Relaxed structures from a DFT study of an O vacancy holding one H in amorphous InGaZnO4 (cooled at 3 K/ps)

They can include metastable forms and reference structures, such as a clean host or a free molecule. Learned potentials proposed many of the starting structures, and made any amorphous part.

A periodic cell (Ga24HIn24O95Zn24, charge +1), relaxed in r2SCAN:
168
Lattice="12.7998 0 0 0 12.7998 0 0 0 12.7998" pbc="T T T"
O 7.02 11.367 0.044
In 1.599 2.47 0.106
O 4.116 6.426 0.317
O 1.652 11.838 0.317
O 6.42 8.668 0.375
O 9.642 10.401 0.623
O 11.545 12.299 0.699
In 9.815 6.437 0.822
O 1.882 4.663 0.919
Ga 3.49 8.075 0.946
O 4.734 3.587 1
O 11.346 7.711 0.982
O 12.564 2.006 1.143
O 1.673 8.078 1.081
O 9.025 4.536 1.218
O 11.736 4.843 1.204
O 4.605 10.787 1.212
In 3.339 12.503 1.29
Ga 3.686 5.009 1.413
O 5.271 0.554 1.544
O 12.609 9.81 1.53
Ga 0.263 11.558 1.469
Ga 6.303 11.752 1.748
Zn 9.601 12.228 1.656
O 2.468 1.549 1.768
O 6.52 6.149 1.808
In 10.72 3.101 1.873
Ga 5.414 2.297 2.1
Ga 0.502 5.091 2.165
Ga 7.54 4.726 2.289
Zn 6.788 8.293 2.345
In 10.572 9.2 2.325
O 7.172 2.882 2.35
O 10.14 1.145 2.467
O 8.854 7.869 2.452
O 7.776 12.656 2.546
O 4.339 8.184 2.593
Ga 0.767 8.566 2.68
In 0.831 1.519 3.084
O 0.527 6.649 3.108
O 6.456 10.368 3.066
O 3.483 5.2 3.214
O 0.354 12.168 3.219
O 10.095 11.049 3.263
O 0.643 3.733 3.432
In 4.233 10.095 3.423
O 3.252 11.944 3.457
In 8.476 1.699 3.661
O 4.765 2.578 3.793
O 1.989 9.447 3.841
O 12 8.749 3.881
O 10.084 3.289 4.013
Zn 2.691 3.669 4.138
O 7.804 5.042 4.087
In 4.644 6.66 4.127
In 8.131 11.249 4.09
Zn 4.042 0.768 4.203
Zn 8.48 7.04 4.255
In 11.172 12.559 4.306
Ga 12.021 6.996 4.446
O 6.473 7.715 4.352
Zn 6.217 3.785 4.494
O 10.408 6.24 4.465
O 2.357 1.749 4.57
O 12.304 1.417 4.745
Zn 11.946 3.269 4.752
In 1.435 11.297 4.96
O 9.127 0.128 5.067
O 7.284 2.385 5.265
O 8.237 9.747 5.445
O 5.403 0.034 5.54
In 9.444 4.669 5.481
O 5.356 5.17 5.503
Zn 1.802 8.294 5.491
O 4.656 10.072 5.543
O 3.376 7.243 5.748
O 0.413 6.928 5.871
O 12.186 11.59 5.938
In 6.348 8.963 6.034
O 2.205 4.054 6.121
Ga 5.963 1.606 6.328
O 12.083 4.284 6.348
O 8.471 6.489 6.325
O 2.692 12.362 6.409
Ga 0.86 5.265 6.499
Ga 4.397 11.618 6.544
In 2.406 1.67 6.612
O 1.37 9.839 6.57
Zn 4.101 4.304 6.657
Zn 6.669 5.917 6.725
Zn 8.654 0.557 6.861
O 4.375 2.412 6.866
Zn 12.213 9.797 7
Ga 8.983 10.001 7.117
H 12.748 2.158 7.151
O 10.45 8.999 7.369
O 9.529 4.037 7.532
Ga 3.839 7.259 7.503
O 5.668 7.53 7.471
Zn 11.935 12.693 7.532
O 0.476 1.491 7.636
Zn 9.745 7.192 7.612
O 7.128 1.38 7.705
O 8.597 11.629 7.797
O 7.401 9.372 7.923
O 10.217 0.979 8.071
Zn 11.558 4.744 8.192
O 3.814 5.492 8.178
O 4.933 11.176 8.264
O 6.463 4.875 8.351
O 0.777 5.51 8.379
Zn 1.86 9.857 8.519
Ga 9.94 2.642 8.735
O 3.081 8.294 8.8
O 0.094 9.015 8.823
Zn 8.265 4.855 8.853
O 10.996 6.409 8.894
O 11.458 11.381 8.863
Zn 6.8 11.024 8.959
Zn 2.259 4.659 9.158
O 4.399 0.883 9.34
O 8.493 6.802 9.306
In 6.755 7.975 9.331
O 11.53 3.224 9.445
Zn 0.014 7.151 9.393
In 6.566 1.857 9.579
Ga 5.101 5.139 9.589
In 9.58 12.226 9.577
O 2.242 11.357 9.742
Ga 3.98 11.932 9.701
In 0.607 2.417 9.79
O 8.497 3.041 9.87
Ga 11.519 9.758 9.858
Ga 3.408 2.29 9.976
O 5.005 3.337 10.015
O 7.419 12.558 10.049
O 5.448 6.79 10.477
Ga 9.921 6.864 10.56
O 6.6 9.636 10.644
O 3.204 5.335 10.692
In 3.3 7.477 10.712
O 9.721 10.308 10.66
O 11.295 8.093 10.85
O 1.155 7.189 11.162
Zn 1.081 11.854 11.222
O 0.327 0.986 11.319
O 4.852 11.706 11.344
O 10.315 0.074 11.41
O 0.608 3.821 11.464
O 12.417 10.436 11.474
O 10.104 5.291 11.56
O 6.58 1.692 11.733
Ga 6.474 12.66 11.655
O 3.293 2.127 11.787
In 8.618 3.673 11.937
O 6.782 4.614 11.859
Zn 1.638 5.437 11.91
Zn 5.262 3.155 12.028
Zn 11.636 4.231 11.988
O 8.616 7.4 12.04
O 3.784 8.944 12.099
In 8.21 9.492 12.121
Ga 10.763 11.173 12.117
Ga 5.301 10.045 12.275
Ga 11.558 1.111 12.439
O 10.416 2.652 12.51
In 6.334 6.563 12.542
In 12.796 8.466 12.48

A periodic cell (Ga24HIn24O95Zn24, charge +1), relaxed in HSE06:
168
Lattice="12.7998 0 0 0 12.7998 0 0 0 12.7998" pbc="T T T"
O 7.012 11.367 0.043
In 1.591 2.469 0.115
O 4.122 6.419 0.34
O 1.652 11.835 0.336
O 6.429 8.663 0.364
O 9.635 10.404 0.617
O 11.543 12.304 0.703
In 9.786 6.466 0.818
O 1.889 4.659 0.929
O 4.743 3.586 1.007
O 11.331 7.714 0.965
Ga 3.484 8.065 0.954
O 12.557 2.01 1.14
O 1.67 8.098 1.079
O 9.036 4.554 1.214
O 11.741 4.827 1.226
O 4.603 10.792 1.205
In 3.328 12.491 1.32
Ga 3.69 4.999 1.424
O 12.598 9.808 1.526
Ga 0.254 11.554 1.473
O 5.252 0.551 1.577
Ga 6.295 11.755 1.743
Zn 9.592 12.241 1.654
O 2.441 1.529 1.767
O 6.562 6.162 1.784
In 10.705 3.103 1.868
Ga 5.407 2.296 2.112
Ga 0.507 5.076 2.171
Ga 7.55 4.727 2.279
Zn 6.796 8.282 2.341
In 10.574 9.205 2.311
O 10.091 1.179 2.43
O 7.156 2.895 2.378
O 8.869 7.873 2.458
O 4.322 8.187 2.605
O 7.764 12.654 2.552
Ga 0.759 8.567 2.677
In 0.818 1.511 3.082
O 0.514 6.646 3.087
O 6.453 10.371 3.056
O 3.499 5.203 3.219
O 0.355 12.154 3.224
O 10.092 11.052 3.256
O 0.649 3.725 3.436
In 4.248 10.092 3.422
O 3.258 11.922 3.458
In 8.473 1.698 3.665
O 4.743 2.576 3.795
O 1.969 9.445 3.846
O 11.983 8.733 3.858
O 10.073 3.295 4.016
Zn 2.687 3.661 4.14
O 7.804 5.042 4.078
In 4.627 6.668 4.146
In 8.13 11.252 4.074
Zn 4.028 0.76 4.208
Zn 8.482 7.026 4.255
In 11.169 12.531 4.318
Ga 12.02 6.987 4.429
O 6.459 7.71 4.359
Zn 6.213 3.778 4.484
O 10.412 6.232 4.502
O 2.334 1.733 4.574
O 12.262 1.409 4.687
Zn 11.937 3.265 4.751
In 1.429 11.283 4.961
O 9.126 0.123 5.06
O 7.27 2.371 5.259
O 8.203 9.78 5.445
O 5.389 0.039 5.546
In 9.426 4.663 5.474
O 5.351 5.165 5.496
Zn 1.79 8.29 5.494
O 4.671 10.077 5.534
O 0.42 6.901 5.84
O 3.385 7.267 5.761
O 12.191 11.607 5.943
In 6.342 8.962 6.03
O 2.221 4.058 6.117
Ga 5.955 1.601 6.333
O 8.467 6.467 6.33
O 12.123 4.238 6.367
O 2.689 12.353 6.39
Ga 0.868 5.253 6.493
Ga 4.394 11.615 6.534
In 2.408 1.656 6.604
O 1.356 9.841 6.57
Zn 4.108 4.295 6.663
Zn 6.653 5.923 6.719
Zn 8.649 0.546 6.867
O 4.363 2.397 6.867
Zn 12.197 9.82 7.019
Ga 8.967 10.001 7.108
H 12.781 2.196 7.178
O 10.434 8.999 7.32
O 9.539 4.028 7.518
Ga 3.849 7.263 7.511
O 5.671 7.541 7.474
Zn 11.937 12.715 7.541
O 0.496 1.501 7.63
Zn 9.751 7.195 7.602
O 7.118 1.388 7.71
O 8.606 11.622 7.806
O 7.395 9.366 7.913
O 10.206 0.978 8.084
Zn 11.575 4.743 8.188
O 3.826 5.498 8.175
O 4.93 11.19 8.254
O 6.466 4.891 8.354
O 0.783 5.53 8.365
Zn 1.856 9.853 8.52
Ga 9.947 2.646 8.735
Zn 8.274 4.859 8.825
O 3.087 8.292 8.806
O 0.086 9.025 8.828
O 10.993 6.404 8.889
O 11.457 11.375 8.854
Zn 6.798 11.016 8.956
Zn 2.264 4.69 9.152
O 8.502 6.808 9.306
In 6.769 7.97 9.329
O 4.398 0.883 9.366
O 11.549 3.209 9.419
Zn 0.007 7.16 9.396
In 6.572 1.855 9.583
Ga 5.106 5.145 9.587
In 9.589 12.216 9.579
O 2.246 11.357 9.747
Ga 3.98 11.929 9.695
In 0.616 2.428 9.811
O 8.508 3.052 9.868
Ga 11.532 9.77 9.877
Ga 3.421 2.292 9.998
O 5.012 3.345 10.016
O 7.434 12.549 10.043
O 5.461 6.791 10.476
Ga 9.93 6.87 10.554
O 6.627 9.62 10.638
O 3.213 5.362 10.685
In 3.3 7.488 10.709
O 9.736 10.312 10.667
O 11.306 8.094 10.842
O 1.162 7.194 11.175
Zn 1.091 11.856 11.238
O 0.327 0.993 11.322
O 4.867 11.671 11.319
O 10.33 0.07 11.403
O 0.611 3.828 11.476
O 12.418 10.434 11.489
O 10.122 5.309 11.565
Ga 6.473 12.637 11.632
O 6.552 1.662 11.71
O 3.278 2.155 11.8
In 8.652 3.718 11.916
O 6.805 4.615 11.88
Zn 1.661 5.433 11.913
Zn 5.284 3.153 12.035
Zn 11.647 4.242 12.037
O 8.629 7.414 12.033
O 3.801 8.921 12.107
In 8.214 9.494 12.114
Ga 10.765 11.178 12.124
Ga 5.305 10.037 12.284
Ga 11.557 1.116 12.439
O 10.415 2.661 12.501
In 6.321 6.562 12.538
In 12.792 8.457 12.483
